Relaxed surfaces of AsScSe (P4/nmm)

Miller indices refer to the conventional cell with roughly a = 3.8 Å, c = 8.2 Å. A slab's termination, or an adsorbate's site, needn't be the most stable one. Unless it was free, the lattice is the bulk crystal's, which may come from another functional.

A (001) slab (4 As, 4 Sc and 4 Se atoms), relaxed in r2SCAN:
12
Lattice="3.7563 0 0 0 3.7563 0 0 0 29.5031" pbc="T T F"
Se 0 1.878 7.354
Sc 1.878 0 8.298
As 0 0 10.586
As 1.878 1.878 10.586
Sc 0 1.878 12.898
Se 1.878 0 13.72
Se 0 1.878 15.783
Sc 1.878 0 16.605
As 0 0 18.917
As 1.878 1.878 18.917
Sc 0 1.878 21.205
Se 1.878 0 22.149

A (111) slab (10 As, 10 Sc and 10 Se atoms), relaxed in r2SCAN:
30
Lattice="5.3122 0 0 2.6561 8.7453 0 0 0 26.1449" pbc="T T F"
Se 3.984 2.504 7.521
Sc 1.328 1.801 7.835
As 2.54 7.906 8.039
As 5.428 7.906 8.039
Se 6.64 4.489 8.236
Sc 3.984 5.179 8.628
Sc 3.984 0.953 9.994
Se 1.328 1.741 10.37
As 2.726 7.107 10.427
As 5.242 7.107 10.427
Se 3.984 3.715 10.835
Sc 6.64 4.511 11.029
Sc 1.328 0.127 12.567
Se 3.984 0.955 12.754
As 2.55 6.325 13.072
As 5.418 6.325 13.072
Se 1.328 2.95 13.391
Sc 3.984 3.779 13.578
Sc 6.64 8.139 15.116
Se 1.328 0.191 15.31
As 2.726 5.544 15.718
As 5.242 5.544 15.718
Se 3.984 2.164 15.774
Sc 1.328 2.953 16.15
Sc 3.984 7.471 17.517
Se 6.64 8.161 17.909
As 2.54 4.745 18.106
As 5.428 4.745 18.106
Sc 3.984 2.104 18.31
Se 1.328 1.401 18.624

A (101) slab (10 As, 10 Sc and 10 Se atoms), relaxed in r2SCAN:
30
Lattice="3.7563 0 0 0 9.1398 0 0 0 31.157" pbc="T T F"
As 0 6.571 7.102
Se 0 2.106 7.389
As 1.878 7.027 8.668
Sc 1.878 0.916 8.787
Sc 0 4.498 8.809
Se 1.878 3.225 10.166
Se 0 0.445 10.805
As 0 6.03 11.279
Sc 0 3.2 12.18
Sc 1.878 8.201 12.261
As 1.878 5.412 12.853
Se 1.878 1.652 13.461
Se 0 8.157 14.294
As 0 4.466 14.809
Sc 0 1.622 15.533
Sc 1.878 6.623 15.624
As 1.878 3.779 16.347
Se 1.878 0.088 16.863
Se 0 6.593 17.695
As 0 2.833 18.304
Sc 0 0.044 18.896
Sc 1.878 5.045 18.977
As 1.878 2.215 19.878
Se 1.878 7.8 20.352
Se 0 5.02 20.991
Sc 1.878 3.747 22.348
Sc 0 7.329 22.37
As 0 1.218 22.489
Se 1.878 6.139 23.768
As 1.878 1.674 24.055

A (212) slab (14 As, 14 Sc and 14 Se atoms), relaxed in r2SCAN:
42
Lattice="8.3993 0 0 1.6799 8.9841 0 0 0 25.7977" pbc="T T F"
Se 2.594 6.677 7.388
As 1.547 1.542 7.847
Sc 4.879 7.645 8.259
As 3.888 1.557 8.427
Sc 2.696 4.173 8.661
Se 7.531 7.34 8.844
Se 5.114 5.087 9.033
As 6.777 2.025 9.354
Sc 1.63 8.305 9.424
As 0.706 2.148 10.116
Sc 7.481 4.732 10.248
Se 1.645 5.72 10.557
Se 4.139 7.957 10.671
As 3.447 2.463 10.836
Sc 6.749 8.973 10.958
As 5.831 2.691 11.543
Sc 4.204 5.288 11.689
Se 9.24 8.565 12.082
Se 6.704 6.359 12.18
Sc 1.65 0.703 12.559
As 8.483 3.189 12.598
As 2.436 3.407 13.2
Sc 9.269 5.894 13.239
Se 4.216 0.237 13.618
Se 3.359 7.015 13.716
Sc 6.715 1.309 14.108
As 5.088 3.905 14.255
Sc 5.85 6.608 14.84
As 7.472 4.133 14.962
Se 8.46 7.623 15.127
Se 0.874 0.876 15.241
Sc 3.438 1.864 15.55
As 1.814 4.449 15.681
As 4.142 4.571 16.444
Sc 2.57 7.275 16.374
Se 5.805 1.509 16.765
Se 5.067 8.24 16.954
Sc 8.223 2.424 17.136
As 7.031 5.04 17.371
Sc 7.72 7.935 17.539
As 0.973 5.055 17.95
Se 10.005 8.903 18.409

A (212) slab (22 As, 22 Sc and 22 Se atoms), relaxed in r2SCAN:
66
Lattice="8.3993 0 0 1.6799 8.9841 0 0 0 32.0296" pbc="T T F"
Se 2.591 6.666 7.402
As 1.578 1.524 7.825
Sc 4.878 7.633 8.273
As 3.924 1.539 8.444
Sc 2.702 4.161 8.667
Se 7.526 7.335 8.859
Se 5.119 5.069 9.031
As 6.793 2.005 9.345
Sc 1.62 8.278 9.441
As 0.727 2.103 10.081
Sc 7.488 4.713 10.246
Se 1.641 5.701 10.567
Se 4.131 7.944 10.682
As 3.449 2.441 10.84
Sc 6.731 8.96 10.994
As 5.849 2.677 11.549
Sc 4.2 5.26 11.687
Se 9.229 8.549 12.107
Se 6.697 6.349 12.169
Sc 1.657 0.69 12.594
As 8.475 3.183 12.564
As 2.447 3.419 13.215
Sc 9.238 5.92 13.275
Se 4.194 0.223 13.661
Se 3.348 6.986 13.71
Sc 6.705 1.279 14.108
As 5.089 3.797 14.131
As 7.476 4.035 14.804
Sc 5.871 6.556 14.818
Se 0.832 0.852 15.232
Se 8.395 7.626 15.25
Sc 3.357 1.926 15.676
As 1.731 4.429 15.668
As 4.148 4.68 16.361
Sc 2.523 7.183 16.354
Se 5.884 1.483 16.779
Se 5.048 8.257 16.798
Sc 8.408 2.553 17.211
As 6.803 5.074 17.226
As 9.19 5.312 17.899
Sc 7.574 7.83 17.922
Se 2.532 2.123 18.319
Se 1.685 8.886 18.369
Sc 5.041 3.189 18.754
As 3.432 5.69 18.814
Sc 4.222 8.419 19.436
As 5.804 5.926 19.466
Se 5.05 0.56 19.923
Se 7.582 2.76 19.86
Sc 1.68 3.849 20.343
As 8.43 6.432 20.481
Sc 7.548 0.149 21.036
As 2.43 6.668 21.19
Se 1.749 1.165 21.348
Se 4.239 3.408 21.462
Sc 6.79 4.396 21.784
As 5.153 7.006 21.949
Sc 4.26 0.831 22.589
As 7.486 7.104 22.685
Se 0.76 4.04 22.998
Se 6.752 1.774 23.171
Sc 3.177 4.948 23.363
As 1.956 7.57 23.586
Sc 1.001 1.476 23.757
As 4.301 7.585 24.205
Se 3.288 2.443 24.628

A (110) slab (20 As, 20 Sc and 20 Se atoms), relaxed in r2SCAN:
60
Lattice="8.3322 0 0 0 10.6244 0 0 0 28.1805" pbc="T T F"
As 8.27 8.06 7.585
As 8.252 10.46 7.562
Se 5.326 3.976 8.603
Se 3.085 1.357 8.671
Se 3.074 6.579 8.681
Se 5.052 9.278 8.717
Sc 5.847 1.243 8.948
Sc 2.256 9.277 8.91
Sc 5.84 6.699 8.972
Sc 2.609 3.964 9.064
As 8.26 0.06 10.02
As 0.011 2.554 9.984
As 0.014 5.375 10.061
As 8.258 7.886 10.07
Sc 2.299 1.3 11.438
Sc 6.033 3.97 11.375
Sc 2.29 6.663 11.439
Sc 5.959 9.284 11.403
Se 5.159 1.317 11.465
Se 3.17 3.976 11.525
Se 5.153 6.631 11.484
Se 3.093 9.289 11.47
As 8.324 2.703 12.581
As 8.318 5.253 12.587
As -0.001 8.028 12.835
As 8.33 10.524 12.805
Se 3.137 1.334 14.095
Sc 6.045 1.333 14.061
Sc 2.267 3.981 14.111
Se 5.228 3.992 14.074
Se 3.104 6.632 14.107
Sc 6.065 6.643 14.069
Sc 2.287 9.291 14.12
Se 5.195 9.291 14.086
As 0.001 2.596 15.346
As 0.003 0.1 15.376
As 0.014 5.371 15.593
As 0.008 7.921 15.6
Se 5.239 1.335 16.711
Se 3.179 3.994 16.697
Sc 6.042 3.962 16.741
Se 5.163 6.649 16.656
Se 3.173 9.308 16.716
Sc 6.033 9.324 16.743
Sc 2.373 1.34 16.777
Sc 2.299 6.654 16.806
As 0.074 2.739 18.111
As 8.318 5.249 18.119
As 8.322 8.07 18.197
As 0.073 10.564 18.161
Sc 5.723 6.66 19.117
Sc 2.492 3.925 19.208
Sc 2.485 9.381 19.232
Sc 6.076 1.347 19.271
Se 3.28 1.347 19.463
Se 5.258 4.046 19.499
Se 5.247 9.268 19.51
Se 3.006 6.649 19.577
As 0.08 0.164 20.618
As 0.062 2.564 20.595

A (112) slab (20 As, 20 Sc and 20 Se atoms), relaxed in r2SCAN:
60
Lattice="9.8816 0 0 0 10.6244 0 0 0 26.0982" pbc="T T F"
As 0.097 10.445 7.517
Se 2.219 3.962 7.586
As 0.112 8.039 7.551
Se 3.45 9.285 7.799
Sc 2.664 1.263 7.996
Sc 2.664 6.679 7.979
Se 5.106 1.438 8.996
Se 5.108 6.502 8.987
As 8.378 0.085 9.366
As 8.406 7.883 9.491
Sc 5.72 9.275 9.524
As 8.474 2.529 9.636
Sc 5.871 3.963 9.713
As 8.443 5.398 9.656
Sc 1.182 9.274 9.852
Sc 1.1 3.962 10.01
Se 1.845 1.326 10.377
Se 1.849 6.609 10.361
Se 3.703 3.979 11.308
Se 3.688 9.288 11.304
Sc 4.397 1.339 11.741
Sc 4.403 6.63 11.743
As 7.12 2.684 11.841
As 7.134 5.262 11.81
As 7.015 8.037 11.925
As 7.006 10.525 11.962
Sc 9.601 1.307 12.122
Sc 9.6 6.683 12.094
Se 0.463 9.304 12.501
Se 0.469 3.98 12.577
Se 2.273 6.644 13.521
Se 2.279 1.321 13.597
Sc 3.024 3.941 14.004
Sc 3.023 9.317 13.976
As 5.618 0.099 14.136
As 5.609 2.588 14.173
As 5.49 5.363 14.289
As 5.504 7.941 14.257
Sc 8.221 3.995 14.355
Sc 8.227 9.286 14.357
Se 8.936 1.337 14.794
Se 8.92 6.645 14.79
Se 0.893 4.015 15.737
Se 0.898 9.299 15.722
Sc 1.643 6.662 16.089
Sc 1.56 1.35 16.246
As 4.18 5.227 16.442
Sc 6.753 6.661 16.385
As 4.15 8.095 16.462
Sc 6.904 1.35 16.574
As 4.218 2.742 16.608
As 4.246 10.54 16.732
Se 7.516 4.122 17.111
Se 7.518 9.186 17.102
Sc 0.078 3.945 18.119
Sc 0.078 9.362 18.102
Se 9.174 1.339 18.299
As 2.63 2.585 18.548
Se 0.523 6.662 18.512
As 2.645 0.18 18.582

A (321) slab (20 As, 20 Sc and 20 Se atoms), relaxed in r2SCAN:
60
Lattice="9.8816 0 0 2.7422 11.5089 0 0 0 25.1792" pbc="T T F"
Se 7.628 10.108 7.639
As 6.948 5.066 7.813
Se 10.928 9.054 7.869
Sc 9.893 11.424 7.906
As 8.207 2.962 8.049
Sc 8.496 7.7 8.542
Se 10.444 5.836 8.727
As 9.905 0.532 8.752
Sc 2.851 7.326 8.865
Se 3.672 4.803 9.028
As 4.079 10.063 9.313
Sc 1.339 3.31 9.526
Se 3.421 1.549 9.704
Sc 5.753 3.135 9.663
As 5.67 7.684 9.7
As 7.021 5.698 10.173
Se 6.521 0.407 10.282
Sc 6.854 10.446 10.269
As 8.521 3.298 10.493
Sc 11.442 10.145 10.626
Se 9.006 8.641 10.91
As 9.856 1.303 11.077
Se 2.249 7.533 11.311
Sc 9.68 5.973 11.409
Sc 4.394 5.762 11.622
As 4.263 10.486 11.731
Se 1.92 4.257 11.925
As 5.618 8.427 12.086
Se 5.126 3.191 12.268
Sc 2.706 1.635 12.388
Sc 7.176 1.43 12.791
Se 7.498 11.383 12.911
As 7.006 6.146 13.093
Se 10.704 10.317 13.254
As 8.361 4.088 13.448
Sc 8.23 8.812 13.557
Sc 2.944 8.601 13.77
Se 10.375 7.041 13.868
As 9.907 1.762 14.103
Se 3.618 5.933 14.269
Sc 1.182 4.429 14.553
As 4.103 11.276 14.687
Se 3.361 2.658 14.898
Sc 5.77 4.128 14.91
As 5.602 8.876 15.006
Se 6.46 1.516 15.475
As 6.954 6.89 15.479
Sc 6.871 11.439 15.516
Sc 11.285 11.264 15.653
As 8.545 4.511 15.867
Se 8.952 9.771 16.152
Sc 9.773 7.248 16.314
As 9.858 2.533 16.427
Se 2.18 8.738 16.452
Sc 4.127 6.874 16.637
As 1.675 0.103 17.131
Sc 2.73 3.15 17.273
Se 1.695 5.52 17.31
As 5.676 9.508 17.367
Se 4.996 4.466 17.541

A (321) slab (30 As, 30 Sc and 30 Se atoms), relaxed in r2SCAN:
90
Lattice="9.8816 0 0 2.7422 11.5089 0 0 0 30.348" pbc="T T F"
Se 7.631 10.111 7.644
As 6.893 4.939 7.725
Se 10.909 9.032 7.881
Sc 9.912 11.429 7.881
As 8.051 2.861 8.006
Sc 8.55 7.765 8.565
As 9.922 0.531 8.672
Se 10.447 5.806 8.731
Sc 2.864 7.334 8.855
Se 3.71 4.793 9.001
As 4.087 10.066 9.186
Sc 1.351 3.282 9.565
Se 3.406 1.534 9.739
Sc 5.708 3.073 9.721
As 5.675 7.688 9.685
As 7.049 5.682 10.08
Se 6.511 0.382 10.267
Sc 6.831 10.444 10.296
As 8.502 3.287 10.533
Sc 11.463 10.15 10.626
Se 9.015 8.648 10.935
As 9.867 1.276 11.093
Se 2.25 7.532 11.31
Sc 9.698 5.988 11.469
Sc 4.413 5.795 11.64
As 4.241 10.502 11.692
Se 1.947 4.265 11.937
As 5.621 8.438 12.094
Se 5.124 3.197 12.273
Sc 2.707 1.636 12.46
Sc 7.283 1.449 12.71
As 7.067 6.141 12.944
Se 7.523 11.412 12.945
As 8.434 4.088 13.301
Se 10.724 10.335 13.264
Sc 8.258 8.816 13.574
Sc 2.989 8.618 13.724
As 9.933 1.782 13.901
Se 10.382 7.056 13.994
Se 3.678 5.966 14.284
As 4.115 11.269 14.409
Sc 1.213 4.421 14.61
Sc 5.817 4.213 14.755
Se 3.353 2.693 15.014
As 5.64 8.922 14.969
Se 6.528 1.598 15.334
As 6.984 6.878 15.379
Sc 4.065 0.078 15.593
Sc 11.411 11.378 15.738
As 8.509 4.531 15.939
Se 8.946 9.834 16.064
As 9.83 2.509 16.447
Se 2.242 8.743 16.354
Sc 9.635 7.181 16.624
Sc 4.365 6.984 16.774
As 1.448 0.203 17.047
Se 1.9 5.464 17.084
Se 5.101 4.388 17.403
As 5.557 9.659 17.404
Sc 2.599 2.842 17.638
Sc 7.174 2.655 17.888
Se 4.758 1.094 18.075
As 7.002 7.362 18.254
Se 7.934 0.026 18.411
As 8.382 5.297 18.656
Sc 8.21 10.005 18.708
Sc 2.926 9.812 18.879
Se 10.374 8.268 19.038
As 9.896 3.015 19.255
Se 3.609 7.152 19.413
Sc 11.042 5.65 19.722
As 1.38 1.004 19.815
Se 3.37 3.909 20.081
Sc 5.793 5.355 20.052
As 5.575 10.118 20.268
Sc 4.174 1.218 20.627
Se 6.475 2.757 20.609
As 6.949 8.112 20.663
Sc 8.53 1.009 20.783
As 8.536 5.733 21.162
Se 8.914 11.007 21.347
Sc 9.76 8.466 21.493
Se 12.058 9.994 21.617
As 9.841 3.76 21.676
Sc 4.073 8.035 21.783
As 1.831 1.43 22.342
Sc 2.711 4.371 22.467
Se 1.715 6.768 22.467
As 5.731 10.861 22.623
Se 4.992 5.688 22.704

A (113) slab (12 As, 12 Sc and 12 Se atoms), relaxed in r2SCAN:
36
Lattice="5.3122 0 0 2.6561 11.5291 0 0 0 26.9125" pbc="T T F"
Se 1.328 2.704 7.486
Sc 3.984 3.391 8.213
As 2.536 5.996 8.674
As 5.432 5.996 8.674
Se 3.984 1.014 9.296
Sc 3.984 8.371 9.576
Se 6.64 9.098 9.723
Sc 1.328 1.745 9.914
As 2.736 4.28 10.539
As 5.232 4.28 10.539
Se 3.984 10.731 11.09
Sc 6.64 6.748 11.261
Sc 6.64 11.287 11.703
Se 3.984 7.307 11.886
As 2.555 2.373 12.571
As 5.414 2.373 12.571
Se 6.64 8.888 13.149
Sc 3.984 4.856 13.249
Sc 3.984 9.538 13.663
Se 1.328 5.506 13.764
As 2.757 0.492 14.342
As 5.211 0.492 14.342
Se 3.984 7.087 15.026
Sc 1.328 3.107 15.21
Sc 6.64 7.646 15.652
Se 3.984 3.663 15.823
As 2.736 10.114 16.373
As 5.232 10.114 16.373
Sc 3.984 1.12 16.998
Se 1.328 5.296 17.19
Sc 3.984 6.023 17.336
Se 1.328 1.851 17.617
As 2.536 8.398 18.239
As 5.432 8.398 18.239
Sc 3.984 11.003 18.699
Se 3.984 0.16 19.426
